Relaxed crystal structures

KLi6WO6 (R-3m), relaxed in r2SCAN:
{"group": "R-3m", "cell": {"a": 8.195, "c": 7.107}, "sites": [["K", "3a", 0, 0, 0], ["Li", "18g", 0.3443, 0, 0.5], ["W", "3b", 0, 0, 0.5], ["O", "18h", 0.1194, 0.8806, 0.6503]]}

Li4NiWO6 (C2), relaxed in r2SCAN:
{"group": "C2", "cell": {"a": 5.077, "b": 8.771, "c": 5.079, "beta": 109.7}, "sites": [["W", "2a", 0, 0, 0], ["Ni", "2a", 0, 0.3336, 0], ["Li", "2a", 0, 0.6661, 0], ["Li", "2b", 0, 0.5035, 0.5], ["Li", "2b", 0, 0.175, 0.5], ["Li", "2b", 0, 0.8228, 0.5], ["O", "4c", 0.7666, -0.0017, 0.229], ["O", "4c", 0.23, 0.1572, 0.2355], ["O", "4c", 0.237, 0.8461, 0.2345]]}

Ba2AgWO6 (I4/mmm), relaxed in r2SCAN:
{"group": "I4/mmm", "cell": {"a": 5.754, "c": 8.8}, "sites": [["Ba", "4d", 0, 0.5, 0.25], ["Ag", "2a", 0, 0, 0], ["W", "2b", 0, 0, 0.5], ["O", "4e", 0, 0, 0.2831], ["O", "8h", 0.2642, 0.2642, 0]]}

Sr2PdWO6 (P21/c), relaxed in r2SCAN:
{"group": "P2_1/n", "cell": {"a": 5.689, "b": 5.753, "c": 8.054, "beta": 89.94}, "sites": [["Sr", "4e", 0.9928, 0.5385, 0.2488], ["Pd", "2a", 0, 0, 0], ["W", "2d", 0, 0, 0.5], ["O", "4e", 0.0733, 0.9808, 0.2679], ["O", "4e", 0.6908, 0.7703, 0.0402], ["O", "4e", 0.7702, 0.306, 0.0358]]}

Ra2PdWO6 (Fm-3m), relaxed in r2SCAN:
{"group": "Fm-3m", "cell": {"a": 8.368}, "sites": [["Ra", "8c", 0.25, 0.25, 0.25], ["Pd", "4a", 0, 0, 0], ["W", "4b", 0.5, 0.5, 0.5], ["O", "24e", 0.2696, 0, 0]]}

FeWO4Cl (P4/nmm), relaxed in r2SCAN:
{"group": "P4/nmm", "origin": 2, "cell": {"a": 6.701, "c": 5.308}, "sites": [["W", "2a", 0.75, 0.25, 0], ["Fe", "2c", 0.25, 0.25, 0.272], ["Cl", "2c", 0.25, 0.25, 0.6915], ["O", "8i", 0.25, 0.5354, 0.1958]]}

Ba2AgWO6 (C2/m), relaxed in r2SCAN:
{"group": "C2/m", "cell": {"a": 10.569, "b": 5.738, "c": 11.797, "beta": 124.57}, "sites": [["Ag", "2a", 0, 0, 0], ["Ag", "2c", 0, 0, 0.5], ["W", "4i", 0.5195, 0, 0.2552], ["Ba", "4i", 0.2555, 0, 0.3667], ["Ba", "4i", 0.2475, 0, 0.8868], ["O", "8j", -0.0096, 0.2523, 0.1181], ["O", "8j", -0.0449, 0.269, 0.6243], ["O", "4i", 0.3023, 0, 0.156], ["O", "4i", 0.2685, 0, 0.6766]]}

Ba2AgWO6 (C2/m), relaxed in r2SCAN:
{"group": "C2/m", "cell": {"a": 10.548, "b": 5.723, "c": 5.762, "beta": 122.84}, "sites": [["Ag", "2d", 0, 0.5, 0.5], ["Ba", "4i", 0.2502, 0, 0.7557], ["W", "2a", 0, 0, 0], ["O", "4i", 0.2133, 0, 0.2554], ["O", "8j", 0.0231, 0.2371, 0.7885]]}

Ba2PdWO6 (I4/mmm), no spin, relaxed in r2SCAN:
{"group": "I4/mmm", "cell": {"a": 5.539, "c": 9.382}, "sites": [["Ba", "4d", 0, 0.5, 0.25], ["Pd", "2a", 0, 0, 0], ["W", "2b", 0, 0, 0.5], ["O", "4e", 0, 0, 0.2958], ["O", "8h", 0.2555, 0.2555, 0]]}
